Relaxed structures from a DFT study of AlH2Cl adsorbed on Ru(0001)

They can include metastable forms and reference structures, such as a clean host or a free molecule. Learned potentials proposed many of the starting structures, and made any amorphous part.

A slab (AlClH2Ru64), relaxed in rev-vdW-DF2 with the first 32 atoms held:
68
Lattice="10.8425 0 0 -5.4212 9.3898 0 0 0 22.5" pbc="T T F"
Ru 0 1.565 6
Ru 2.711 1.565 6
Ru 5.421 1.565 6
Ru 8.132 1.565 6
Ru -1.355 3.912 6
Ru 1.355 3.912 6
Ru 4.066 3.912 6
Ru 6.777 3.912 6
Ru -2.711 6.26 6
Ru 0 6.26 6
Ru 2.711 6.26 6
Ru 5.421 6.26 6
Ru -4.066 8.607 6
Ru -1.355 8.607 6
Ru 1.355 8.607 6
Ru 4.066 8.607 6
Ru 1.355 0.783 8.138
Ru 4.066 0.783 8.138
Ru 6.777 0.783 8.138
Ru 9.487 0.783 8.138
Ru 0 3.13 8.138
Ru 2.711 3.13 8.138
Ru 5.421 3.13 8.138
Ru 8.132 3.13 8.138
Ru -1.355 5.477 8.138
Ru 1.355 5.477 8.138
Ru 4.066 5.477 8.138
Ru 6.777 5.477 8.138
Ru -2.711 7.825 8.138
Ru 0 7.825 8.138
Ru 2.711 7.825 8.138
Ru 5.421 7.825 8.138
Ru 0.002 1.558 10.277
Ru 2.72 1.567 10.255
Ru 5.414 1.555 10.255
Ru 8.141 1.567 10.26
Ru -1.346 3.909 10.279
Ru 1.359 3.908 10.277
Ru 4.062 3.912 10.261
Ru 6.789 3.906 10.259
Ru -2.708 6.253 10.276
Ru 0.006 6.251 10.277
Ru 2.721 6.258 10.285
Ru 5.429 6.251 10.266
Ru -4.059 8.604 10.268
Ru -1.341 8.601 10.255
Ru 1.358 8.593 10.262
Ru 4.07 8.606 10.265
Ru 4 0.737 12.348
Ru 1.372 0.784 12.33
Ru 9.506 0.784 12.331
Ru 0.002 3.119 12.333
Ru 2.7 3.126 12.332
Ru 8.171 3.149 12.328
Ru -1.358 5.476 12.332
Ru 1.363 5.476 12.333
Ru 4.059 5.492 12.33
Ru 6.794 5.487 12.331
Ru -2.7 7.834 12.329
Ru -0.005 7.809 12.333
Ru 2.723 7.807 12.329
Ru 5.421 7.822 12.328
Ru 6.83 0.75 12.385
Ru 5.424 3.188 12.388
H 7.142 0.736 14.039
H 5.567 3.458 14.044
Al 5.422 1.558 14.308
Cl 5.175 1.413 16.39

A slab (AlClH2Ru64), relaxed in rev-vdW-DF2 with the first 32 atoms held:
68
Lattice="10.8425 0 0 -5.4212 9.3898 0 0 0 22.5" pbc="T T F"
Ru 0 1.565 6
Ru 2.711 1.565 6
Ru 5.421 1.565 6
Ru 8.132 1.565 6
Ru -1.355 3.912 6
Ru 1.355 3.912 6
Ru 4.066 3.912 6
Ru 6.777 3.912 6
Ru -2.711 6.26 6
Ru 0 6.26 6
Ru 2.711 6.26 6
Ru 5.421 6.26 6
Ru -4.066 8.607 6
Ru -1.355 8.607 6
Ru 1.355 8.607 6
Ru 4.066 8.607 6
Ru 1.355 0.783 8.138
Ru 4.066 0.783 8.138
Ru 6.777 0.783 8.138
Ru 9.487 0.783 8.138
Ru 0 3.13 8.138
Ru 2.711 3.13 8.138
Ru 5.421 3.13 8.138
Ru 8.132 3.13 8.138
Ru -1.355 5.477 8.138
Ru 1.355 5.477 8.138
Ru 4.066 5.477 8.138
Ru 6.777 5.477 8.138
Ru -2.711 7.825 8.138
Ru 0 7.825 8.138
Ru 2.711 7.825 8.138
Ru 5.421 7.825 8.138
Ru 6.787 3.911 10.246
Ru 0.009 1.559 10.275
Ru 2.709 1.558 10.259
Ru 5.433 1.567 10.254
Ru 8.134 1.558 10.275
Ru -1.347 3.905 10.28
Ru 1.351 3.912 10.254
Ru 4.08 3.911 10.254
Ru -2.706 6.256 10.278
Ru 0.008 6.257 10.284
Ru 2.717 6.253 10.267
Ru 5.423 6.253 10.274
Ru -4.059 8.607 10.274
Ru -1.351 8.594 10.255
Ru 1.358 8.603 10.268
Ru 4.068 8.602 10.269
Ru 1.318 0.754 12.334
Ru 6.792 0.779 12.335
Ru 9.484 0.78 12.331
Ru -0.02 3.128 12.331
Ru 5.458 3.147 12.337
Ru 8.122 3.119 12.329
Ru -1.352 5.473 12.332
Ru 1.351 5.495 12.329
Ru 4.074 5.485 12.337
Ru 6.768 5.471 12.33
Ru -2.72 7.799 12.331
Ru 0.015 7.809 12.329
Ru 2.705 7.819 12.333
Ru 5.42 7.822 12.329
Ru 4.064 0.733 12.385
Ru 2.671 3.148 12.385
H 3.906 0.463 14.044
H 2.352 3.146 14.042
Al 4.068 2.347 14.334
Cl 4.273 2.464 16.422
